Relaxed surfaces of Ta3S6In (P-62m)

Miller indices refer to the conventional cell with roughly a = 5.8 Å, c = 8.0 Å. A slab's termination, or an adsorbate's site, needn't be the most stable one. Unless it was free, the lattice is the bulk crystal's, which may come from another functional.

A (0001) slab (4 In, 24 S and 12 Ta atoms), relaxed in r2SCAN:
40
Lattice="5.7872 0 0 0 10.0238 0 0 0 30.6268" pbc="T T F"
In 5.727 0 7.761
S 1.934 0 9.831
S 1.92 3.343 9.838
S 1.92 6.681 9.838
S 4.838 1.673 9.869
S 4.829 5.012 9.867
S 4.838 8.351 9.869
Ta 3.844 0 11.409
Ta 1.007 1.674 11.406
Ta 3.817 3.361 11.399
Ta 0.993 5.012 11.397
Ta 3.817 6.663 11.399
Ta 1.007 8.35 11.406
S 4.835 1.677 12.929
S 4.827 5.012 12.944
S 4.835 8.347 12.929
S 1.935 0 12.961
S 1.923 3.344 12.969
S 1.923 6.68 12.969
In 5.783 0 15.294
In 2.889 5.012 15.333
S 1.933 0 17.683
S 4.816 1.668 17.657
S 1.942 3.335 17.698
S 4.828 5.012 17.665
S 1.942 6.689 17.698
S 4.816 8.356 17.657
Ta 3.887 0 19.23
Ta 0.924 1.651 19.228
Ta 3.901 3.338 19.221
Ta 0.95 5.012 19.218
Ta 3.901 6.686 19.221
Ta 0.924 8.373 19.228
S 1.935 0 20.76
S 4.813 1.669 20.789
S 1.945 3.339 20.758
S 4.828 5.012 20.796
S 1.945 6.685 20.758
S 4.813 8.355 20.789
In 2.833 5.012 22.865

A (0001) slab (2 In, 12 S and 6 Ta atoms), relaxed in r2SCAN with the first 7 atoms held:
20
Lattice="5.7872 0 0 -2.8936 5.0119 0 0 0 28.2451" pbc="T T F"
In 0 0 12.932
S 1.929 0 15.313
S -0.965 1.671 15.313
S 1.929 3.341 15.313
Ta 3.863 0 16.863
Ta 0.962 1.666 16.863
Ta -1.932 3.346 16.863
S 1.924 0 7.497
S -0.962 1.666 7.497
S 1.932 3.346 7.497
Ta 3.852 0 9.032
Ta 0.967 1.676 9.032
Ta -1.926 3.336 9.032
S 1.926 0 10.592
S -0.963 1.668 10.592
S 1.931 3.344 10.592
S 1.93 0 18.426
S -0.965 1.671 18.426
S 1.929 3.341 18.426
In 0 0 20.469
